Relaxed structures from a DFT study of Ga in place of Al at the 180° domain wall on (11-20) in wurtzite AlN

They can include metastable forms and reference structures, such as a clean host or a free molecule. Learned potentials proposed many of the starting structures, and made any amorphous part.

The defect with the wall at one place (Al119GaN120), relaxed in r2SCAN+rVV10:
240
Lattice="9.9454 0 0 0 10.7515 0 -0.0003 2.6871 23.3518" pbc="T T T"
N 2.794 2.966 0.816
Al 4.709 2.978 0.821
N 7.767 2.966 0.816
Al 9.682 2.978 0.821
N 0.308 4.742 0.816
Al 2.223 4.729 0.821
N 5.281 4.742 0.816
Al 7.196 4.729 0.821
N 2.794 8.341 0.816
N 7.767 8.341 0.816
Al 4.709 8.354 0.821
Al 9.682 8.354 0.821
N 0.308 10.117 0.815
Al 2.223 10.105 0.821
N 5.28 10.117 0.816
Al 7.196 10.105 0.821
N 2.805 0.274 2.347
Al 4.696 0.272 2.342
N 7.778 0.274 2.347
Al 9.668 0.272 2.341
N 0.319 2.058 2.347
Al 2.209 2.059 2.342
N 5.292 2.058 2.347
Al 7.182 2.059 2.342
N 2.805 5.649 2.347
Al 4.696 5.648 2.343
N 7.778 5.649 2.348
Al 9.668 5.648 2.342
N 0.319 7.433 2.347
Al 2.21 7.435 2.342
N 5.292 7.434 2.348
Al 7.182 7.435 2.343
N 2.801 2.957 3.896
Al 4.699 2.958 3.899
N 7.774 2.957 3.896
Al 9.672 2.958 3.898
N 0.315 4.75 3.896
Al 2.213 4.749 3.898
Al 7.185 4.749 3.899
N 5.287 4.75 3.897
N 2.801 8.333 3.896
Al 4.699 8.334 3.899
N 7.774 8.333 3.897
Al 9.672 8.334 3.898
N 0.315 10.126 3.894
Al 2.213 10.125 3.897
N 5.288 10.126 3.896
Al 7.185 10.125 3.898
N 0.316 2.061 5.448
Al 2.214 2.062 5.449
N 5.288 2.062 5.449
Al 7.186 2.062 5.448
N 2.802 5.646 5.449
Al 4.7 5.645 5.449
N 7.774 5.646 5.449
Al 9.672 5.645 5.448
N 0.316 7.436 5.448
Al 2.214 7.438 5.448
N 5.288 7.437 5.449
Al 7.186 7.438 5.449
N 2.803 11.022 5.447
Al 4.7 11.021 5.449
N 7.774 11.022 5.448
Al 9.672 11.021 5.445
N 2.8 2.956 7.001
Al 4.698 2.958 6.999
N 7.774 2.957 7
Al 9.672 2.958 6.998
N 0.315 4.749 7
Al 2.213 4.748 6.999
Al 7.185 4.749 6.999
N 5.287 4.75 7.002
N 2.802 8.333 7
Al 4.699 8.334 6.999
N 7.775 8.333 7.001
Al 9.673 8.334 6.997
N 0.316 10.126 6.994
Al 2.214 10.125 6.997
N 5.289 10.126 7.001
Al 7.186 10.125 6.999
N 5.291 2.059 8.55
N 2.805 5.647 8.55
N 0.32 7.429 8.546
N 2.81 11.026 8.545
Al 9.669 11.025 8.545
N 0.319 2.059 8.552
Al 2.211 2.058 8.557
Al 7.181 2.06 8.554
Al 4.696 5.649 8.555
Al 9.668 5.647 8.552
N 7.778 5.65 8.55
Al 2.211 7.433 8.554
N 5.293 7.434 8.55
Al 7.183 7.436 8.556
Al 4.699 11.024 8.555
N 7.778 11.026 8.552
N 0.326 10.094 10.044
N 2.797 2.966 10.084
Al 4.713 2.98 10.077
N 7.759 2.969 10.079
Al 9.674 2.987 10.071
N 0.307 4.746 10.081
Al 2.223 4.729 10.078
N 5.279 4.745 10.084
Al 7.193 4.733 10.077
N 2.8 8.335 10.081
N 7.767 8.341 10.085
Al 9.682 8.342 10.074
Al 4.713 8.352 10.079
Al 2.236 10.1 10.071
N 5.282 10.117 10.084
Al 7.197 10.107 10.081
Al 2.907 2.045 11.72
Al 7.856 2.05 11.721
N 4.821 2.06 11.715
N 9.767 2.099 11.72
Al 0.409 5.665 11.721
N 2.324 5.652 11.716
Al 5.382 5.666 11.722
N 7.298 5.653 11.716
Al 2.897 7.416 11.719
N 4.812 7.429 11.717
Al 7.868 7.418 11.723
N 9.784 7.43 11.717
Ga 0.395 11.041 11.729
N 2.382 11.021 11.704
Al 5.378 11.041 11.721
N 7.297 11.031 11.719
N 2.315 2.959 13.248
Al 5.396 2.962 13.247
Al 2.909 4.747 13.244
N 4.799 4.747 13.25
Al 7.882 4.749 13.246
Al 0.424 8.325 13.25
N 2.314 8.335 13.248
Al 5.395 8.332 13.246
Al 2.919 10.118 13.246
Al 0.425 2.968 13.252
N 7.284 2.965 13.254
N 9.773 4.751 13.252
N 7.283 8.332 13.251
N 4.808 10.119 13.254
Al 7.868 10.121 13.251
N 9.753 10.097 13.293
Al 2.906 2.06 14.801
N 4.803 2.062 14.8
Al 7.878 2.062 14.802
N 9.777 2.062 14.8
Al 0.42 5.645 14.805
N 2.318 5.643 14.799
Al 5.392 5.646 14.802
N 7.289 5.645 14.801
Al 2.906 7.435 14.802
N 4.803 7.437 14.801
Al 7.878 7.436 14.803
N 9.776 7.434 14.805
Al 0.421 11.021 14.813
N 2.318 11.019 14.797
Al 5.392 11.022 14.805
N 7.287 11.023 14.805
Al 0.419 2.956 16.354
N 2.317 2.956 16.352
Al 5.392 2.957 16.352
N 7.29 2.957 16.353
Al 2.906 4.748 16.352
N 4.803 4.748 16.352
Al 7.878 4.749 16.352
N 9.776 4.747 16.354
Al 0.418 8.332 16.354
N 2.316 8.333 16.352
Al 5.391 8.333 16.352
N 7.29 8.334 16.353
Al 2.905 10.124 16.352
N 4.802 10.124 16.354
Al 7.878 10.126 16.354
N 9.776 10.124 16.36
Al 2.905 2.061 17.904
N 4.803 2.061 17.904
Al 7.878 2.061 17.905
N 9.776 2.061 17.905
Al 0.419 5.644 17.905
N 2.317 5.645 17.903
Al 5.392 5.645 17.904
N 7.29 5.645 17.904
Al 2.905 7.437 17.904
N 4.803 7.436 17.904
Al 7.878 7.437 17.905
N 9.776 7.436 17.905
Al 0.419 11.02 17.909
N 2.317 11.021 17.904
Al 5.391 11.02 17.906
N 7.289 11.021 17.906
Al 0.42 2.958 19.455
N 2.317 2.956 19.456
Al 5.392 2.958 19.454
N 7.29 2.957 19.457
Al 2.906 4.748 19.454
N 4.804 4.749 19.456
Al 7.879 4.748 19.454
N 9.776 4.749 19.457
Al 0.42 8.333 19.455
N 2.317 8.332 19.456
Al 5.392 8.333 19.454
N 7.29 8.332 19.456
Al 2.906 10.124 19.454
N 4.804 10.125 19.457
Al 7.879 10.124 19.455
N 9.776 10.125 19.459
Al 0.423 5.647 21.011
N 2.313 5.649 21.005
Al 5.395 5.647 21.01
N 7.286 5.649 21.005
Al 2.909 7.434 21.01
N 4.8 7.433 21.005
Al 7.882 7.434 21.011
N 9.772 7.433 21.006
Al 0.423 11.023 21.012
N 2.314 11.024 21.006
Al 5.395 11.023 21.011
N 7.286 11.024 21.006
Al 2.909 12.81 21.01
N 4.8 12.809 21.005
Al 7.882 12.81 21.011
N 9.772 12.809 21.006
Al 0.409 2.977 22.532
N 2.325 2.965 22.537
Al 5.382 2.977 22.532
N 7.297 2.965 22.537
Al 2.896 4.729 22.532
N 4.811 4.741 22.537
Al 7.868 4.729 22.532
N 9.783 4.741 22.537
N 2.324 8.341 22.537
N 7.297 8.341 22.537
Al 0.409 8.353 22.532
Al 5.382 8.353 22.532
Al 2.896 10.104 22.532
N 4.811 10.117 22.537
Al 7.868 10.104 22.532
N 9.783 10.116 22.538

The defect with the wall at one place (Al119GaN120), relaxed in r2SCAN+rVV10:
240
Lattice="9.9454 0 0 0 10.7515 0 -0.0003 2.6871 23.3518" pbc="T T T"
N 2.803 2.966 0.818
Al 4.718 2.978 0.823
N 7.775 2.966 0.818
Al 9.69 2.978 0.823
N 0.317 4.742 0.818
Al 2.232 4.729 0.823
N 5.289 4.742 0.818
Al 7.204 4.729 0.823
N 2.803 8.341 0.818
N 7.775 8.341 0.818
Al 4.718 8.354 0.823
Al 9.691 8.354 0.823
N 0.316 10.117 0.817
Al 2.232 10.105 0.823
N 5.289 10.117 0.818
Al 7.204 10.105 0.823
N 2.814 0.274 2.349
Al 4.704 0.272 2.344
N 7.786 0.273 2.349
Al 9.677 0.272 2.343
N 0.327 2.058 2.349
Al 2.218 2.059 2.344
N 5.3 2.058 2.35
Al 7.191 2.059 2.345
N 2.814 5.649 2.349
Al 4.704 5.648 2.345
N 7.786 5.649 2.35
Al 9.677 5.648 2.344
N 0.327 7.433 2.349
Al 2.218 7.435 2.344
N 5.3 7.433 2.35
Al 7.191 7.435 2.345
N 2.81 2.957 3.898
Al 4.707 2.958 3.901
N 7.782 2.957 3.899
Al 9.68 2.958 3.9
N 0.323 4.75 3.898
Al 2.221 4.749 3.901
N 5.296 4.75 3.899
Al 7.194 4.749 3.901
N 2.81 8.333 3.899
Al 4.707 8.334 3.901
N 7.782 8.333 3.899
Al 9.68 8.334 3.9
N 0.323 10.125 3.896
Al 2.221 10.125 3.9
N 5.296 10.126 3.898
Al 7.194 10.124 3.901
N 0.324 2.061 5.45
Al 2.222 2.062 5.45
Al 9.681 5.645 5.45
N 0.324 7.436 5.45
Al 2.222 7.438 5.45
N 2.811 11.021 5.449
Al 4.708 11.021 5.449
Al 9.681 11.021 5.446
N 5.296 2.061 5.451
Al 7.194 2.062 5.451
N 2.81 5.646 5.451
Al 4.708 5.645 5.45
N 7.783 5.645 5.452
N 5.296 7.437 5.451
Al 7.194 7.437 5.451
N 7.783 11.021 5.451
N 2.81 2.958 7.002
Al 4.708 2.957 7.003
N 7.783 2.957 7.003
Al 9.681 2.956 7.001
N 0.324 4.748 7.001
Al 2.222 4.749 7.003
N 5.297 4.749 7.003
Al 7.194 4.749 7.003
N 2.81 8.334 7.002
Al 4.708 8.333 7.003
N 7.783 8.333 7.003
Al 9.681 8.333 7.001
N 0.324 10.125 6.995
Al 2.222 10.126 7.001
N 5.298 10.125 7.001
Al 7.195 10.125 7.003
Al 9.68 5.645 8.55
N 2.813 11.023 8.55
Al 4.708 11.023 8.55
Al 9.679 11.022 8.542
N 0.322 2.062 8.555
Al 2.221 2.062 8.553
N 5.297 2.063 8.555
Al 7.194 2.06 8.554
N 2.81 5.645 8.554
Al 4.708 5.646 8.553
N 7.782 5.643 8.556
N 0.324 7.434 8.55
Al 2.221 7.436 8.552
N 5.297 7.437 8.554
Al 7.194 7.436 8.553
N 7.782 11.019 8.558
N 2.816 2.965 10.101
Al 4.704 2.962 10.108
N 7.785 2.959 10.107
Al 9.675 2.968 10.103
Al 2.218 4.749 10.109
N 5.301 4.748 10.105
Al 7.191 4.747 10.111
N 0.327 4.751 10.102
N 2.817 8.332 10.104
Al 4.705 8.332 10.109
N 7.786 8.335 10.107
Al 9.676 8.325 10.105
N 0.347 10.097 10.062
Al 2.232 10.121 10.104
N 5.292 10.12 10.101
Al 7.181 10.118 10.109
Al 2.244 2.05 11.634
Al 7.193 2.045 11.635
N 0.333 2.099 11.635
N 5.279 2.06 11.64
N 2.802 5.653 11.639
Al 4.718 5.666 11.633
N 7.776 5.652 11.639
Al 9.691 5.665 11.634
N 0.316 7.43 11.638
Al 2.232 7.418 11.632
N 5.288 7.429 11.638
Al 7.203 7.416 11.636
N 2.803 11.031 11.636
Al 4.722 11.041 11.633
Ga 9.705 11.041 11.627
N 7.718 11.021 11.651
Al 0.426 2.987 13.284
N 2.341 2.969 13.275
Al 5.386 2.98 13.278
N 7.303 2.966 13.271
Al 2.907 4.733 13.278
N 4.821 4.745 13.271
Al 7.877 4.729 13.277
N 9.793 4.746 13.274
Al 0.418 8.342 13.28
N 2.333 8.341 13.27
N 7.3 8.335 13.274
Al 5.387 8.352 13.276
Al 2.903 10.106 13.274
N 4.817 10.117 13.271
Al 7.864 10.1 13.284
N 9.774 10.094 13.311
Al 2.919 2.06 14.801
N 4.808 2.058 14.805
Al 7.889 2.058 14.798
N 9.781 2.059 14.803
Al 0.431 5.647 14.803
Al 5.404 5.649 14.8
N 7.295 5.647 14.805
N 2.322 5.65 14.805
Al 2.917 7.436 14.799
N 4.807 7.434 14.805
Al 7.889 7.433 14.801
N 9.78 7.43 14.809
Al 0.431 11.025 14.81
N 2.321 11.025 14.803
Al 5.401 11.024 14.8
N 7.29 11.026 14.809
Al 0.428 2.957 16.357
N 2.325 2.957 16.355
Al 5.402 2.958 16.356
N 7.299 2.956 16.354
Al 2.915 4.749 16.356
N 4.812 4.75 16.353
Al 7.887 4.748 16.356
N 9.785 4.748 16.355
Al 0.427 8.334 16.358
N 2.325 8.333 16.354
Al 5.4 8.334 16.356
N 7.298 8.332 16.354
Al 2.914 10.125 16.356
N 4.811 10.125 16.354
Al 7.886 10.125 16.358
N 9.784 10.126 16.36
Al 2.914 2.062 17.907
N 4.812 2.061 17.906
Al 7.886 2.061 17.906
N 9.784 2.061 17.907
Al 0.427 5.644 17.907
N 2.325 5.646 17.906
Al 5.4 5.645 17.906
N 7.298 5.645 17.906
Al 2.913 7.438 17.906
N 4.811 7.437 17.906
Al 7.886 7.437 17.907
N 9.784 7.436 17.907
Al 0.427 11.02 17.91
N 2.325 11.021 17.907
Al 5.4 11.02 17.906
N 7.297 11.021 17.908
Al 0.428 2.958 19.457
N 2.326 2.957 19.458
Al 5.401 2.958 19.456
N 7.299 2.957 19.458
Al 2.915 4.749 19.456
N 4.812 4.75 19.458
Al 7.887 4.748 19.456
N 9.785 4.749 19.459
Al 0.428 8.333 19.457
N 2.326 8.332 19.458
Al 5.401 8.333 19.456
N 7.298 8.332 19.459
Al 2.915 10.124 19.456
N 4.812 10.125 19.459
Al 7.887 10.124 19.457
N 9.785 10.125 19.461
Al 0.431 5.647 21.012
N 2.322 5.649 21.007
Al 5.404 5.647 21.012
N 7.295 5.649 21.008
Al 2.918 7.434 21.012
N 4.808 7.433 21.007
Al 7.89 7.434 21.013
N 9.781 7.433 21.008
Al 0.431 11.023 21.014
N 2.322 11.024 21.008
Al 5.404 11.023 21.012
N 7.294 11.024 21.008
Al 2.918 12.81 21.012
N 4.808 12.809 21.007
Al 7.89 12.81 21.012
N 9.781 12.809 21.008
Al 0.418 2.977 22.534
N 2.333 2.965 22.539
Al 5.391 2.977 22.534
N 7.306 2.965 22.539
Al 2.904 4.729 22.534
N 4.819 4.741 22.539
Al 7.877 4.729 22.534
N 9.792 4.741 22.539
N 2.333 8.341 22.539
N 7.306 8.341 22.539
Al 0.418 8.353 22.534
Al 5.391 8.353 22.534
Al 2.904 10.104 22.534
N 4.819 10.116 22.539
Al 7.877 10.104 22.534
N 9.792 10.116 22.54

The defect with the wall at one place (Al119GaN120), relaxed in r2SCAN+rVV10:
240
Lattice="9.9454 0 0 0 10.7515 0 -0.0003 2.6871 23.3518" pbc="T T T"
N 2.803 2.966 0.818
Al 4.718 2.978 0.824
N 7.775 2.966 0.818
Al 9.691 2.978 0.823
N 0.316 4.742 0.818
Al 2.232 4.729 0.824
N 5.289 4.742 0.819
Al 7.204 4.729 0.824
N 2.803 8.342 0.819
N 7.775 8.341 0.819
Al 4.718 8.354 0.824
Al 9.69 8.354 0.824
N 0.316 10.117 0.817
Al 2.232 10.105 0.823
N 5.289 10.117 0.818
Al 7.204 10.105 0.823
N 2.814 0.274 2.349
Al 4.704 0.272 2.345
N 7.786 0.274 2.35
Al 9.677 0.272 2.344
N 0.327 2.058 2.35
Al 2.218 2.059 2.345
Al 7.19 2.059 2.345
Al 4.704 5.648 2.345
Al 9.677 5.648 2.345
N 0.327 7.433 2.35
Al 2.218 7.435 2.345
Al 7.19 7.435 2.345
N 5.3 2.058 2.35
N 2.813 5.649 2.35
N 7.786 5.649 2.35
N 5.3 7.434 2.35
N 2.809 2.957 3.899
Al 4.707 2.958 3.901
N 7.782 2.957 3.899
Al 9.68 2.958 3.901
N 0.323 4.75 3.899
Al 2.221 4.749 3.901
Al 7.193 4.749 3.901
N 5.295 4.75 3.899
N 2.809 8.333 3.899
Al 4.707 8.334 3.901
N 7.782 8.333 3.899
Al 9.68 8.334 3.901
N 0.323 10.126 3.897
Al 2.221 10.125 3.9
N 5.296 10.126 3.899
Al 7.193 10.125 3.901
Al 9.68 11.021 5.447
N 0.323 2.061 5.45
Al 2.221 2.062 5.451
N 5.296 2.061 5.452
Al 7.194 2.062 5.451
N 2.809 5.646 5.452
Al 4.707 5.645 5.451
N 7.782 5.645 5.452
Al 9.68 5.645 5.45
N 0.323 7.436 5.45
Al 2.221 7.438 5.451
N 5.296 7.437 5.452
Al 7.194 7.437 5.451
N 2.81 11.021 5.45
Al 4.708 11.021 5.45
N 7.782 11.022 5.451
N 2.809 2.957 7.003
Al 4.707 2.957 7.003
N 7.782 2.957 7.004
Al 9.68 2.957 7.002
N 0.323 4.748 7.002
Al 2.221 4.749 7.003
N 5.296 4.749 7.003
Al 7.193 4.749 7.003
N 2.809 8.334 7.003
Al 4.707 8.333 7.003
N 7.782 8.333 7.003
Al 9.68 8.333 7.001
N 0.323 10.125 6.996
Al 2.221 10.126 7.002
N 5.296 10.125 7.002
Al 7.194 10.125 7.002
Al 9.679 11.021 8.546
N 0.322 2.061 8.555
Al 2.221 2.062 8.556
N 5.296 2.062 8.555
Al 7.194 2.062 8.556
N 2.81 5.645 8.554
Al 4.707 5.645 8.555
N 7.782 5.645 8.555
Al 9.68 5.644 8.552
N 0.323 7.433 8.55
Al 2.221 7.437 8.555
N 5.296 7.436 8.554
Al 7.194 7.437 8.554
N 2.812 11.023 8.552
Al 4.706 11.022 8.553
N 7.781 11.02 8.555
N 2.811 2.959 10.105
Al 4.706 2.96 10.104
N 7.78 2.957 10.11
Al 9.678 2.966 10.101
N 0.322 4.755 10.105
Al 2.22 4.75 10.105
N 5.296 4.752 10.108
Al 7.193 4.75 10.106
N 2.811 8.328 10.108
Al 4.705 8.33 10.105
N 7.78 8.332 10.108
Al 9.678 8.325 10.101
N 0.339 10.103 10.068
Al 2.23 10.122 10.102
N 5.286 10.124 10.105
Al 7.18 10.12 10.099
N 0.343 2.103 11.659
Al 2.227 2.064 11.664
N 5.29 2.062 11.659
Al 7.178 2.066 11.664
N 2.812 5.648 11.659
Al 4.703 5.648 11.663
N 7.786 5.649 11.659
Al 9.677 5.648 11.663
N 0.325 7.434 11.658
Al 2.217 7.435 11.663
N 5.3 7.433 11.659
Al 7.19 7.434 11.663
N 2.81 11.024 11.659
Al 4.703 11.023 11.664
N 7.727 11.023 11.659
Ga 9.668 11.024 11.661
N 2.805 2.969 13.195
Al 4.717 2.981 13.189
N 7.774 2.965 13.192
Al 9.688 2.986 13.192
N 0.315 4.748 13.194
Al 2.23 4.731 13.188
N 5.289 4.744 13.191
Al 7.204 4.73 13.187
N 2.804 8.337 13.192
Al 4.716 8.35 13.187
N 7.773 8.339 13.192
Al 9.688 8.344 13.19
N 0.33 10.095 13.226
Al 2.239 10.103 13.192
N 5.277 10.116 13.197
Al 7.189 10.099 13.193
Al 2.907 2.044 14.831
Al 7.875 2.038 14.828
N 4.822 2.056 14.824
N 9.792 2.053 14.823
Al 0.418 5.666 14.832
N 2.333 5.653 14.825
Al 5.391 5.665 14.829
N 7.305 5.652 14.824
Al 2.905 7.417 14.83
N 4.82 7.429 14.825
Al 7.875 7.416 14.831
N 9.789 7.427 14.827
Al 0.424 11.043 14.84
N 2.34 11.032 14.828
Al 5.386 11.042 14.832
N 7.302 11.027 14.824
Al 0.431 2.959 16.352
N 2.322 2.961 16.357
Al 5.406 2.96 16.352
N 7.296 2.96 16.355
Al 2.918 4.747 16.352
N 4.809 4.745 16.356
Al 7.891 4.746 16.351
N 9.781 4.745 16.357
Al 0.431 8.336 16.352
N 2.322 8.337 16.356
Al 5.405 8.335 16.352
N 7.295 8.337 16.357
Al 2.919 10.123 16.355
N 4.809 10.121 16.359
Al 7.891 10.123 16.352
N 9.782 10.122 16.361
Al 2.915 2.061 17.909
N 4.813 2.062 17.906
Al 7.888 2.061 17.908
N 9.786 2.062 17.906
Al 0.429 5.645 17.909
N 2.326 5.645 17.906
Al 5.401 5.645 17.908
N 7.299 5.644 17.905
Al 2.915 7.437 17.908
N 4.813 7.437 17.906
Al 7.888 7.436 17.908
N 9.786 7.437 17.906
Al 0.429 11.021 17.912
N 2.327 11.021 17.908
Al 5.402 11.021 17.91
N 7.299 11.02 17.906
Al 0.429 2.958 19.456
N 2.327 2.957 19.459
Al 5.401 2.958 19.456
N 7.299 2.957 19.458
Al 2.915 4.749 19.456
N 4.813 4.75 19.459
Al 7.888 4.749 19.456
N 9.785 4.75 19.459
Al 0.428 8.333 19.457
N 2.326 8.333 19.459
Al 5.401 8.333 19.456
N 7.299 8.332 19.459
Al 2.915 10.125 19.457
N 4.813 10.125 19.46
Al 7.888 10.124 19.457
N 9.785 10.125 19.461
Al 0.432 5.647 21.013
N 2.322 5.649 21.008
Al 5.404 5.647 21.013
N 7.295 5.649 21.008
Al 2.918 7.434 21.013
N 4.809 7.433 21.008
Al 7.891 7.434 21.013
N 9.781 7.433 21.008
Al 0.432 11.023 21.014
N 2.322 11.025 21.009
Al 5.404 11.023 21.014
N 7.295 11.024 21.008
Al 2.918 12.81 21.013
N 4.809 12.809 21.008
Al 7.891 12.81 21.013
N 9.781 12.809 21.008
Al 0.418 2.977 22.534
N 2.333 2.965 22.539
Al 5.391 2.977 22.534
N 7.306 2.965 22.539
Al 2.904 4.729 22.534
N 4.82 4.741 22.54
Al 7.877 4.729 22.534
N 9.792 4.741 22.539
N 2.333 8.341 22.54
N 7.306 8.341 22.54
Al 0.418 8.353 22.534
Al 5.391 8.353 22.535
Al 2.905 10.104 22.535
N 4.82 10.117 22.54
Al 7.877 10.104 22.535
N 9.792 10.117 22.54

The defect with the wall at one place (Al119GaN120), relaxed in r2SCAN+rVV10:
240
Lattice="9.9454 0 0 0 10.7515 0 -0.0003 2.6871 23.3518" pbc="T T T"
N 2.802 2.966 0.818
Al 4.718 2.978 0.823
N 7.775 2.966 0.818
Al 9.69 2.978 0.823
N 0.316 4.742 0.818
Al 2.231 4.729 0.823
N 5.289 4.742 0.818
Al 7.204 4.729 0.823
N 2.803 8.341 0.818
N 7.775 8.341 0.819
Al 4.718 8.354 0.824
Al 9.69 8.354 0.824
N 0.316 10.117 0.818
Al 2.231 10.105 0.823
N 5.289 10.117 0.818
Al 7.204 10.105 0.823
N 2.813 0.274 2.349
Al 4.704 0.272 2.345
N 7.786 0.274 2.35
Al 9.677 0.272 2.344
N 0.327 2.058 2.35
Al 2.218 2.059 2.345
Al 7.19 2.059 2.345
Al 4.704 5.648 2.345
Al 9.677 5.648 2.345
N 0.327 7.434 2.35
Al 2.218 7.435 2.345
Al 7.19 7.435 2.345
N 5.3 2.058 2.35
N 2.813 5.649 2.35
N 7.786 5.649 2.35
N 5.3 7.434 2.35
N 2.809 2.957 3.899
Al 4.707 2.958 3.901
N 7.782 2.957 3.899
Al 9.68 2.958 3.901
Al 2.221 4.749 3.901
Al 7.193 4.749 3.901
N 0.323 4.75 3.899
N 5.295 4.75 3.899
N 2.809 8.333 3.899
Al 4.707 8.334 3.901
N 7.782 8.333 3.899
Al 9.68 8.334 3.901
N 0.323 10.126 3.897
Al 2.221 10.125 3.9
N 5.296 10.126 3.899
Al 7.193 10.125 3.901
Al 9.68 11.021 5.447
N 0.323 2.061 5.451
Al 2.221 2.062 5.451
N 5.296 2.062 5.452
Al 7.194 2.062 5.451
N 2.81 5.646 5.452
Al 4.707 5.645 5.451
N 7.782 5.646 5.452
Al 9.68 5.645 5.45
N 0.323 7.437 5.45
Al 2.221 7.438 5.451
N 5.296 7.437 5.452
Al 7.194 7.437 5.451
N 2.81 11.022 5.45
Al 4.708 11.021 5.45
N 7.782 11.022 5.451
N 2.809 2.957 7.003
Al 4.707 2.957 7.003
N 7.782 2.957 7.004
Al 9.68 2.957 7.002
N 0.323 4.748 7.002
Al 2.221 4.749 7.003
N 5.296 4.749 7.003
Al 7.193 4.749 7.003
N 2.809 8.334 7.003
Al 4.707 8.333 7.003
N 7.782 8.333 7.003
Al 9.681 8.333 7.002
N 0.323 10.125 6.997
Al 2.221 10.126 7.002
N 5.297 10.125 7.002
Al 7.194 10.125 7.002
Al 9.679 11.021 8.546
N 0.322 2.062 8.556
Al 2.221 2.062 8.555
N 5.297 2.062 8.555
Al 7.194 2.062 8.556
N 2.81 5.645 8.555
Al 4.708 5.645 8.555
N 7.782 5.645 8.555
Al 9.68 5.645 8.552
N 0.323 7.434 8.551
Al 2.221 7.437 8.555
N 5.296 7.437 8.555
Al 7.194 7.437 8.554
N 2.812 11.023 8.552
Al 4.706 11.022 8.552
N 7.781 11.021 8.556
N 2.812 2.96 10.104
Al 4.707 2.96 10.106
N 7.781 2.958 10.109
Al 9.679 2.965 10.103
N 0.323 4.755 10.105
Al 2.221 4.751 10.107
N 5.296 4.751 10.108
Al 7.194 4.751 10.108
N 2.812 8.329 10.108
Al 4.707 8.329 10.108
N 7.781 8.333 10.107
Al 9.679 8.325 10.104
N 0.34 10.103 10.069
Al 2.231 10.123 10.104
N 5.286 10.123 10.104
Al 7.181 10.121 10.102
N 0.339 2.107 11.661
Al 2.231 2.066 11.659
N 5.286 2.067 11.661
Al 7.181 2.069 11.659
N 2.808 5.644 11.661
Al 4.707 5.646 11.659
N 7.782 5.645 11.661
Al 9.68 5.646 11.659
N 0.322 7.439 11.661
Al 2.22 7.437 11.659
N 5.296 7.438 11.661
Al 7.193 7.437 11.659
N 2.807 11.02 11.661
Al 4.707 11.021 11.659
N 7.723 11.02 11.662
Ga 9.671 11.022 11.659
N 2.815 2.963 13.215
Al 4.703 2.962 13.219
N 7.785 2.961 13.211
Al 9.675 2.968 13.221
Al 2.218 4.748 13.217
N 5.3 4.747 13.211
Al 7.19 4.748 13.216
N 0.327 4.751 13.214
N 2.815 8.332 13.212
Al 4.703 8.332 13.217
N 7.785 8.336 13.212
Al 9.675 8.327 13.221
Al 2.227 10.12 13.22
N 5.29 10.119 13.215
Al 7.178 10.118 13.224
N 0.343 10.099 13.251
Al 2.231 2.042 14.739
Al 7.205 2.041 14.738
N 0.315 2.054 14.744
N 5.29 2.054 14.744
N 2.803 5.653 14.745
Al 4.718 5.665 14.739
N 7.775 5.652 14.745
Al 9.69 5.665 14.742
N 0.316 7.426 14.749
Al 2.231 7.416 14.74
N 5.289 7.428 14.745
Al 7.204 7.416 14.74
N 2.805 11.031 14.747
Al 4.717 11.043 14.742
N 7.775 11.027 14.744
Al 9.69 11.041 14.748
Al 0.418 2.977 16.382
N 2.332 2.965 16.376
Al 5.391 2.977 16.38
N 7.306 2.964 16.375
Al 2.904 4.729 16.38
N 4.82 4.741 16.375
Al 7.876 4.728 16.381
N 9.791 4.74 16.377
N 2.333 8.342 16.375
N 7.306 8.34 16.376
Al 0.418 8.354 16.382
Al 5.39 8.353 16.381
Al 2.905 10.105 16.382
N 4.82 10.117 16.377
Al 7.875 10.104 16.383
N 9.79 10.117 16.382
Al 2.917 2.059 17.903
Al 0.431 5.647 17.903
N 2.322 5.649 17.907
Al 5.404 5.647 17.903
N 7.295 5.649 17.908
Al 2.917 7.435 17.903
N 4.808 7.433 17.907
Al 7.89 7.434 17.904
N 9.781 7.433 17.908
Al 0.431 11.023 17.906
N 2.322 11.025 17.909
Al 5.404 11.023 17.904
N 7.294 11.025 17.909
N 4.808 12.809 17.907
Al 7.89 12.81 17.903
N 9.781 12.809 17.908
Al 0.429 2.958 19.458
N 2.326 2.956 19.457
Al 5.401 2.958 19.457
N 7.299 2.956 19.457
Al 2.915 4.748 19.457
Al 7.888 4.748 19.458
N 4.813 4.75 19.457
N 9.786 4.75 19.458
Al 0.429 8.334 19.458
N 2.326 8.332 19.458
Al 5.401 8.334 19.458
N 7.299 8.332 19.458
Al 2.915 10.124 19.458
N 4.813 10.126 19.458
Al 7.888 10.124 19.458
N 9.785 10.126 19.46
Al 0.431 5.647 21.012
N 2.322 5.649 21.007
Al 5.404 5.647 21.012
N 7.295 5.649 21.008
Al 2.917 7.435 21.012
N 4.808 7.433 21.008
Al 7.89 7.435 21.012
N 9.781 7.433 21.008
Al 0.431 11.023 21.013
N 2.322 11.025 21.008
Al 5.404 11.023 21.012
N 7.295 11.025 21.008
Al 2.917 12.81 21.012
N 4.808 12.809 21.007
Al 7.89 12.81 21.012
N 9.781 12.809 21.008
Al 0.418 2.977 22.534
N 2.333 2.965 22.539
Al 5.39 2.977 22.534
N 7.306 2.965 22.539
Al 2.904 4.729 22.534
N 4.819 4.741 22.539
Al 7.877 4.729 22.534
N 9.792 4.741 22.539
N 2.333 8.341 22.539
N 7.305 8.341 22.539
Al 0.418 8.353 22.534
Al 5.39 8.353 22.534
Al 2.904 10.104 22.535
N 4.819 10.117 22.54
Al 7.877 10.104 22.535
N 9.792 10.117 22.54
